Relaxed surfaces of Cu3Ta7O19 (P63/m)

Miller indices refer to the conventional cell with roughly a = 6.2 Å, c = 20.1 Å. A slab's termination, or an adsorbate's site, needn't be the most stable one. Unless it was free, the lattice is the bulk crystal's, which may come from another functional.

A (10-10) slab (12 Cu, 76 O and 28 Ta atoms), relaxed in r2SCAN with the first 42 atoms held:
116
Lattice="6.2289 0 0 0 20.2122 0 0 0 24.8107" pbc="T T F"
Cu 1.557 0 10.608
Cu 4.672 0 10.608
Cu 1.557 10.106 10.608
Cu 4.672 10.106 10.608
O 5.455 13.225 11.042
O 5.455 17.093 11.042
O 5.568 5.053 11.352
O 1.573 3.119 11.503
Ta 5.368 3.165 11.496
Ta 5.368 6.941 11.496
O 1.573 6.987 11.503
O 3.114 12.888 11.507
O 3.114 17.431 11.507
Ta 1.136 13.271 11.656
Ta 1.136 17.047 11.656
O 5.546 1.138 11.809
O 5.546 8.968 11.809
O 1.361 15.159 11.757
O 0.955 11.244 11.966
O 0.955 19.074 11.966
O 3.882 3.119 12.844
O 3.882 6.987 12.844
O 4.207 15.159 12.901
O 4.592 11.244 13.148
Ta 4.232 13.271 13.146
Ta 4.232 17.047 13.146
O 4.592 19.074 13.148
Ta 0 0 13.306
Cu 3.114 0 13.306
O 0 3.281 13.306
O 0 6.825 13.306
Ta 0 10.106 13.306
Cu 3.114 10.106 13.306
O 0 13.387 13.306
O 0 16.931 13.306
O 1.637 1.138 13.463
Ta 1.997 3.165 13.465
Ta 1.997 6.941 13.465
O 1.637 8.968 13.463
O 2.022 5.053 13.71
O 2.347 13.225 13.767
O 2.347 17.093 13.767
O 3.708 0.013 6.766
O 3.708 10.093 6.766
O 5.502 2.033 7.1
O 5.502 8.073 7.1
Cu 5.996 0.225 7.152
Cu 5.996 9.881 7.152
O 1.166 15.159 7.197
O 0.894 11.414 7.32
O 0.894 18.904 7.32
O 5.176 5.053 7.698
O 2.882 3.177 7.839
O 2.882 6.929 7.839
O 2.942 12.746 7.818
O 2.942 17.573 7.818
Ta 1.036 13.353 7.897
Ta 1.036 16.965 7.897
Ta 2.645 10.67 8.018
Ta 2.645 19.648 8.018
Ta 4.746 3.247 8.169
Ta 4.746 6.859 8.169
O 5.485 13.332 8.421
O 5.485 16.986 8.421
O 2.065 1.022 9.156
O 2.065 9.084 9.156
O 6.214 2.972 9.54
O 1.863 5.053 9.489
O 6.214 7.134 9.54
O 3.872 11.242 9.463
O 3.872 19.077 9.463
Ta 1.954 3.129 9.585
Ta 1.954 6.977 9.585
O 3.716 15.159 9.574
Ta 3.992 13.259 9.722
O 1.568 13.407 9.68
O 1.568 16.911 9.68
Ta 3.992 17.06 9.722
O 3.896 3.041 10.09
O 3.896 7.065 10.09
O 5.279 1.167 14.709
O 5.279 8.939 14.709
O 0.724 11.138 14.834
O 0.724 19.18 14.834
O 4.887 5.053 14.902
O 3.129 2.813 15.035
O 3.129 7.293 15.035
O 4.657 13.319 15.028
O 4.657 16.999 15.028
Ta 5.201 3.167 15.154
Ta 5.201 6.939 15.154
O 0.611 15.159 15.173
Ta 0.842 13.29 15.281
Ta 0.842 17.028 15.281
O 0.827 3.29 15.645
O 0.827 6.816 15.645
Cu 4.517 10.174 16.038
Cu 4.517 20.144 16.038
Cu 1.558 0.11 16.239
Cu 1.558 9.996 16.239
O 2.391 13.381 16.308
O 2.391 16.937 16.308
Ta 2.498 3.188 16.832
Ta 2.498 6.918 16.832
O 4.467 3.153 16.943
O 4.467 6.953 16.943
O 6.178 13.062 16.947
Ta 4.235 13.277 16.885
Ta 4.235 17.041 16.885
O 6.178 17.256 16.947
O 4.002 11.462 17.252
O 4.002 18.856 17.252
O 1.981 1.57 17.437
O 2.233 5.053 17.444
O 1.981 8.536 17.437
O 4.212 15.159 17.558

A (10-10) slab (12 Cu, 76 O and 28 Ta atoms), relaxed in r2SCAN with the first 36 atoms held:
116
Lattice="6.2289 0 0 0 20.2122 0 0 0 25.6887" pbc="T T F"
O 2.16 1.138 11.486
O 2.16 8.968 11.486
O 3.797 11.244 11.644
O 3.797 19.074 11.644
O 1.753 5.053 11.696
Ta 1.978 3.165 11.797
Ta 1.978 6.941 11.797
O 0 2.781 11.945
O 0 7.325 11.945
O 1.541 13.225 11.949
O 1.541 17.093 11.949
Ta 3.975 13.271 11.956
Ta 3.975 17.047 11.956
O 3.775 15.159 12.101
O 3.889 3.119 12.411
O 3.889 6.987 12.411
Cu 1.557 0 12.844
Cu 4.672 0 12.844
Cu 1.557 10.106 12.844
Cu 4.672 10.106 12.844
O 5.455 13.225 13.278
O 5.455 17.093 13.278
O 5.568 5.053 13.588
O 1.573 3.119 13.739
Ta 5.368 3.165 13.732
Ta 5.368 6.941 13.732
O 1.573 6.987 13.739
O 3.114 12.888 13.743
O 3.114 17.431 13.743
Ta 1.136 13.271 13.892
Ta 1.136 17.047 13.892
O 5.546 1.138 14.045
O 5.546 8.968 14.045
O 1.361 15.159 13.993
O 0.955 11.244 14.202
O 0.955 19.074 14.202
O 2.049 7.534 6.835
O 3.772 12.747 6.968
O 2.041 4.542 7.507
Cu 2.004 9.084 7.739
O 2.459 17.191 8.051
O 6.112 17.365 8.15
Ta 2.275 6.325 8.161
O 4.26 6.265 8.164
O 4.514 3.044 8.298
O 0.267 12.908 8.407
O 4.458 15.101 8.408
O 2.478 1.108 8.546
Ta 2.638 2.965 8.461
Ta 4.49 13.191 8.466
Ta 4.273 16.988 8.706
O 4.098 19.047 8.917
O 2.025 10.37 9.014
O 0.534 6.669 9.125
Cu 0.247 10.777 9.053
O 4.643 11.093 9.05
O 0.824 3.076 9.585
Ta 1.141 17.215 9.6
O 1.063 15.256 9.734
Ta 5.012 6.654 9.866
O 2.999 13.102 9.889
O 2.897 6.802 10.005
O 4.734 8.641 10.04
Ta 1.063 13.511 10.043
O 1.442 19.139 9.981
Ta 3.148 20.142 10.015
Ta 5.246 3.075 10.206
O 3.158 3.447 10.185
Ta 3.502 10.08 10.156
O 3.082 16.808 10.228
Cu 6.193 0.004 10.318
O 4.731 1.173 10.349
O 5.428 17.101 10.482
O 5.144 4.952 10.599
O 5.436 13.302 10.696
Cu 0.119 9.276 11.05
Cu 2.995 19.382 14.638
O 3.907 3.196 14.993
O 4.199 15.058 15.09
O 3.915 6.995 15.206
O 4.612 11.279 15.339
Cu 3.15 10.11 15.371
O 0.032 6.702 15.46
Ta 4.098 13.181 15.483
O 6.185 13.553 15.504
Ta 5.841 20.186 15.533
Ta 2.051 3.404 15.646
O 4.61 18.747 15.648
O 1.672 9.033 15.707
Ta 6.196 10.035 15.674
O 0.218 16.908 15.684
O 0.115 2.996 15.799
Ta 4.331 16.76 15.823
O 2.051 5.15 15.955
Ta 1.973 7.109 16.088
O 2.29 13.182 16.104
Cu 2.868 0.671 16.636
O 4.701 0.987 16.639
O 2.58 16.775 16.564
O 1.09 0.264 16.675
O 5.245 8.941 16.771
Ta 5.071 6.882 16.982
O 0.636 11.214 17.142
Ta 4.854 3.085 17.223
Ta 0.476 13.071 17.228
O 2.848 2.802 17.281
O 4.886 4.995 17.281
O 4.83 13.15 17.391
O 3.232 7.259 17.539
Ta 0.839 16.431 17.528
O 5.084 16.371 17.524
O 0.655 7.085 17.637
Cu 1.111 19.19 17.95
O 1.074 14.648 18.181
O 5.571 2.641 18.721
O 1.066 17.64 18.854

A (10-12) slab (18 Cu, 114 O and 42 Ta atoms), relaxed in r2SCAN with the first 92 atoms held:
174
Lattice="6.2289 0 0 0 22.9113 0 0 0 31.2358" pbc="T T F"
O 1.361 9.022 11.872
O 0.767 18.26 11.921
Ta 4.232 6.702 12.209
O 5.455 11.065 12.152
O 0 6.73 12.404
O 3.114 18.185 12.404
Ta 5.111 18.008 12.49
Ta 2.254 22.266 12.532
O 2.16 15.664 12.576
O 4.687 22.303 12.559
O 0.682 4.135 12.715
O 2.347 6.37 12.735
Ta 1.136 10.735 12.672
O 3.114 11.144 12.722
O 4.207 8.484 12.881
Cu 1.557 2.565 13.238
Cu 4.672 2.565 13.238
Cu 1.557 14.021 13.238
Cu 4.672 14.021 13.238
O 5.136 19.558 13.596
O 0.767 21.672 13.742
O 2.432 0.996 13.762
O 0 16.898 13.755
Ta 1.978 17.306 13.805
O 4.656 5.738 13.918
Ta 0.861 5.775 13.945
O 0.955 12.377 13.901
Ta 4.232 10.034 13.987
O 0 9.856 14.073
O 3.114 21.312 14.073
O 3.889 16.977 14.325
Ta 5.111 21.339 14.268
O 2.347 9.782 14.556
O 1.753 19.019 14.605
O 5.546 14.459 14.834
O 4.592 11.821 14.943
O 4.069 2.93 14.972
O 0.66 7.373 14.962
O 2.34 5.113 15.09
O 4.752 0.217 15.221
O 0 4.596 15.341
O 1.573 16.351 15.497
Ta 5.368 16.395 15.512
Cu 0 1.295 15.618
Ta 3.114 1.295 15.618
Ta 0 12.751 15.618
Cu 3.114 12.751 15.618
Ta 1.978 20.637 15.583
Ta 4.251 4.864 15.653
Ta 0.861 9.107 15.723
O 4.656 9.15 15.739
O 0 20.906 15.894
O 1.477 2.373 16.015
O 3.889 20.389 16.146
O 1.637 13.681 16.292
O 5.568 18.128 16.274
O 2.16 22.572 16.263
O 0.682 11.042 16.402
O 4.476 6.482 16.631
O 3.882 15.72 16.68
O 2.34 8.525 16.911
Ta 1.117 4.162 16.968
O 3.114 4.19 17.163
Ta 1.997 15.468 17.249
O 0 15.645 17.163
O 5.274 13.124 17.335
Ta 5.368 19.726 17.29
O 1.573 19.763 17.318
Ta 4.251 8.195 17.431
O 3.797 1.595 17.474
O 5.462 3.83 17.493
O 0 8.603 17.481
O 1.093 5.943 17.64
Cu 1.557 0.025 17.997
Cu 4.672 0.025 17.997
Cu 1.557 11.481 17.997
Cu 4.672 11.481 17.997
O 2.022 17.018 18.354
O 3.114 14.358 18.514
O 3.882 19.132 18.501
O 5.546 21.367 18.521
Ta 5.092 14.766 18.564
O 1.541 3.198 18.677
Ta 3.975 3.235 18.704
Ta 1.117 7.493 18.746
O 4.069 9.837 18.659
O 3.114 7.316 18.832
O 0 18.772 18.832
Ta 1.997 18.799 19.027
O 0.774 14.437 19.083
O 5.462 7.242 19.315
O 4.867 16.479 19.363
O 2.673 8.534 7.631
O 5.478 8.597 7.715
Ta 0.984 9.381 7.882
O 0.986 11.243 7.884
O 5.515 18.425 7.996
Cu 4.774 16.779 8.422
Cu 0.795 17.565 8.871
O 3.181 19.609 9.017
Ta 4.058 8.437 9.114
O 4.025 15.236 9.079
O 3.114 12.407 9.225
Ta 5.072 19.862 9.247
Ta 1.225 12.571 9.415
O 5.091 21.826 9.528
O 1.029 8.972 9.588
O 0.711 19.753 9.819
O 3.916 10.017 9.913
O 5.612 12.342 9.909
O 1.392 14.418 9.912
O 2.271 17.103 9.989
O 1.489 3.038 10.109
O 0.774 5.604 10.196
O 2.95 7.296 10.31
O 5.328 7.623 10.366
Cu 6.177 15.47 10.545
Ta 3.1 15.483 10.644
Cu 3.057 3.864 10.691
Ta 2.264 19.064 10.708
Ta 5.082 0.23 10.946
Ta 0.127 3.913 10.929
Ta 1.049 7.394 10.892
Ta 4.027 11.878 10.913
O 4.657 19.049 10.865
O 1.637 11.702 11.012
O 3.188 0.469 11.089
O 4.502 4.968 11.157
O 5.247 2.265 11.307
O 0.682 0.015 11.517
O 4.721 16.289 11.452
O 3.8 13.657 11.584
O 2.552 20.693 11.577
O 2.393 11.793 19.644
O 5.533 2.615 19.699
O 0.943 0.376 19.756
O 3.929 4.919 19.805
O 1.468 9.175 19.934
O 1.538 20.454 20.009
O 1.312 5.999 20.06
Ta 1.131 2.226 20.211
O 3.045 2.258 20.2
Ta 3.233 10.134 20.297
O 4.514 13.944 20.323
Ta 5.05 18.129 20.273
Ta 2.183 13.888 20.441
Cu 2.932 21.596 20.421
Ta 4.115 6.582 20.65
Cu 0.041 10.15 20.568
Ta 6.041 21.705 20.584
O 3.087 18.123 20.677
O 4.438 22.557 20.764
O 0.657 17.817 21.048
O 3.708 8.487 21.128
O 5.228 19.927 21.105
O 4.769 11.004 21.282
O 0.557 13.068 21.276
O 2.201 15.483 21.383
O 1.029 3.561 21.707
Ta 1.108 5.418 21.729
O 4.841 16.649 21.719
Ta 4.965 12.944 21.818
O 5.61 6.244 21.877
O 3.048 12.87 21.959
O 2.784 6.1 22.193
O 0.586 22.113 22.22
Cu 3.82 19.892 22.331
Ta 1.963 17.341 22.363
Cu 1.534 20.666 22.746
O 2.314 19.047 23.101
O 5.144 14.139 23.322
Ta 5.015 16.045 23.359
O 0.502 16.845 23.599
O 3.339 16.643 23.858

A (10-11) slab (12 Cu, 76 O and 28 Ta atoms), relaxed in r2SCAN with the first 45 atoms held:
116
Lattice="6.2289 0 0 3.1144 20.9196 0 0 0 25.0941" pbc="T T F"
O 4.592 18.469 10.631
O 8.576 16.396 10.717
O 4.656 12.313 11.016
Ta 7.089 12.356 11.034
Ta 2.254 5.782 11.118
O 4.687 5.824 11.136
Cu 1.557 9.069 11.076
Cu 4.672 9.069 11.076
Cu 3.114 19.529 11.076
Ta 6.229 19.529 11.076
O 0.767 1.742 11.435
O 7.866 20.588 11.521
O 6.889 14.143 11.66
O 3.114 1.779 11.922
O 2.432 7.659 11.943
Ta 5.111 1.626 12.046
Ta 7.089 16.004 12.008
O 4.656 16.05 12.013
O 6.911 18.043 12.228
O 2.34 11.971 12.299
O 6.996 5.479 12.432
O 4.069 9.818 12.682
O 6.229 11.524 12.662
O 5.274 20.283 12.663
O 5.136 3.387 12.77
O 3.114 5.203 12.836
Ta 4.251 11.857 12.904
Ta 5.111 5.274 13.02
O 2.34 15.708 13.297
O 6.229 0.833 13.531
Ta 1.978 1.242 13.486
O 4.752 7.233 13.54
O 4.476 13.655 13.489
Ta 3.114 8.373 13.682
Cu 6.229 8.373 13.682
Cu 4.672 18.833 13.682
Cu 7.786 18.833 13.682
O 1.477 9.514 13.824
O 6.229 15.914 13.833
O 1.753 3.092 13.875
Ta 4.251 15.505 13.878
O 3.889 1.039 14.067
Ta 7.346 11.472 14.344
Ta 1.978 4.89 14.46
O 3.114 11.543 14.528
O 2.268 5.994 6.647
O 6.831 17.529 7.182
O 7.075 11.4 7.396
O 3.425 12.993 7.444
O 5.879 6.727 7.594
O 5.575 0.641 7.755
O 1.537 8.8 7.8
Ta 7.841 13.082 7.925
O 7.519 14.908 7.898
Ta 1.534 6.815 7.97
Cu 3.082 9.818 8.123
O 3.171 2.2 8.273
Ta 5.078 2.373 8.444
O 4.897 4.377 8.483
O 4.593 10.839 8.469
O 3.275 17.12 8.502
Cu 7.934 20.073 8.538
Ta 6.266 9.894 8.583
Ta 7.56 16.861 8.596
Cu 0.885 0.07 8.779
O 0.7 2.645 9.012
Ta 5.024 6.064 9.215
Ta 4.342 12.906 9.197
O 6.28 12.958 9.24
O 3.101 6.627 9.288
O 5.405 8.414 9.466
O 4.205 14.705 9.458
O 7.231 18.699 9.579
O 6.982 5.995 9.734
O 2.381 12.661 9.689
O 2.394 0.077 9.926
Ta 2.261 2.182 10.039
O 6.182 16.346 10.018
Ta 4.184 16.582 10.108
O 4.646 2.071 10.203
O 7.054 10.515 10.164
O 2.558 4.028 10.456
O 6.215 5.296 14.54
O 2.124 6.961 14.621
O 7.239 13.423 14.579
O 4.124 17.368 14.723
O 5.533 11.307 15.019
O 3.844 4.768 15.147
O 3.706 9.205 15.258
O 3.026 14.873 15.327
O 8.664 19.522 15.299
Ta 5.355 0.891 15.364
Ta 7.17 15.04 15.433
O 1.339 0.699 15.505
O 5.526 2.593 15.746
Cu 6.964 7.19 15.898
O 5.347 15.025 16.033
O 7.672 17.068 15.97
Ta 3.177 17.955 16.226
O 1.305 4.485 16.256
O 1.77 10.984 16.282
Ta 3.688 10.87 16.351
Cu 6.198 18.059 16.429
Ta 5.491 4.668 16.493
O 4.149 0.341 16.804
O 4.726 19.082 16.944
Ta 2.289 0.015 17.012
O 5.58 6.562 16.955
Ta 3.56 14.593 17.091
O 3.948 12.8 17.2
O 7.898 14.583 17.244
Cu 4.986 8.192 17.428
O 3.645 16.587 17.498
O 4.28 9.839 17.725
O 4.94 3.996 17.991
O 1.612 0.673 18.441

A (0001) slab (12 Cu, 76 O and 28 Ta atoms), relaxed in r2SCAN:
116
Lattice="6.2289 0 0 0 10.7887 0 0 0 35.1122" pbc="T T F"
O 5.503 1.816 7.185
O 5.399 5.326 7.331
O 4.808 9.074 7.277
O 2.842 5.411 8.653
Ta 5.466 1.734 8.885
Ta 4.965 5.162 8.973
Ta 5.042 9 8.964
O 0.235 10.633 9.005
O 0.574 8.054 9.075
O 3.955 0.438 9.226
O 1.641 1.895 9.216
O 3.861 3.309 9.165
O 6.227 3.546 9.299
O 4.318 7.124 9.365
O 2.862 9.037 9.367
Ta 1.935 3.871 9.53
Ta 2.151 7.103 9.522
Ta 2.082 0.034 9.579
O 0.77 5.645 9.764
O 5.612 1.509 11.302
O 4.642 5.223 11.309
O 5.328 9.447 11.299
O 2.198 3.988 11.39
O 2.402 6.945 11.405
O 1.717 10.744 11.416
Cu 0.021 5.434 12.298
Ta 6.008 0.033 12.419
Cu 4.766 2.745 12.399
Cu 4.845 8.029 12.396
Cu 1.526 2.681 12.539
Cu 1.409 8.055 12.523
Ta 3.308 5.405 12.622
Cu 3.075 0.234 12.652
O 1.458 5.537 13.539
O 3.865 3.863 13.627
O 4.126 6.813 13.631
O 0.676 9.342 13.639
O 4.59 0.183 13.709
O 0.974 1.3 13.651
O 3.15 1.821 15.308
O 0.008 7.192 15.286
Ta 1.112 5.505 15.55
Ta 1.165 1.607 15.611
O 1.591 3.579 15.593
O 5.511 4.859 15.604
O 2.382 7.745 15.577
Ta 0.888 8.999 15.587
O 2.358 10.407 15.636
O 5.455 2.215 15.667
Ta 3.983 3.597 15.734
O 3.139 5.431 15.674
Ta 4.26 7.131 15.717
O 4.671 9.034 15.655
Ta 4.275 0.229 15.785
O 0.024 10.786 15.822
O 1.128 5.802 17.464
O 0.684 8.869 17.532
O 4.242 0.408 17.649
O 1.366 1.559 17.555
O 3.798 3.474 17.58
O 4.48 6.954 17.557
O 3.138 5.392 19.29
Ta 1.161 5.624 19.328
O 0.024 0.037 19.438
Ta 1.146 1.737 19.395
O 2.34 7.609 19.445
Ta 0.868 8.991 19.378
O 5.497 2.35 19.536
O 1.556 3.64 19.457
Ta 4.002 3.604 19.525
O 5.472 5.013 19.476
Ta 4.28 7.002 19.501
O 4.705 8.973 19.52
O 2.397 10.253 19.508
Ta 4.227 0.11 19.563
O 3.123 1.798 19.826
O 0.036 7.215 19.805
O 1.476 5.578 21.404
O 1.012 1.419 21.481
O 3.791 3.947 21.473
O 4.088 6.694 21.461
O 0.751 9.257 21.485
O 4.573 0.143 21.574
Ta 0.194 0.01 22.49
Cu 6.189 5.628 22.461
Cu 4.523 2.661 22.589
Cu 4.64 8.076 22.573
Cu 1.731 2.634 22.716
Ta 2.893 5.427 22.693
Cu 1.651 8.139 22.713
Cu 3.136 0.04 22.814
O 5.516 1.551 23.707
O 4.832 5.35 23.696
O 5.312 9.382 23.722
O 2.214 4.053 23.813
O 2.498 6.904 23.811
O 1.528 10.617 23.803
O 3.885 0.25 25.348
Ta 5.197 5.428 25.533
Ta 5.265 1.709 25.59
Ta 5.05 9.266 25.582
O 1.204 1.729 25.747
O 5.976 3.642 25.745
O 3.112 8.94 25.813
O 0.841 5.832 25.886
O 4.755 7.289 25.896
O 0.746 8.703 25.947
O 3.688 2.66 26.037
Ta 1.928 3.606 26.149
O 3.35 5.239 26.108
Ta 1.851 10.557 26.139
Ta 2.352 7.128 26.228
O 5.957 0.017 26.459
O 1.694 3.68 27.835
O 2.285 10.721 27.781
O 2.389 7.21 27.927
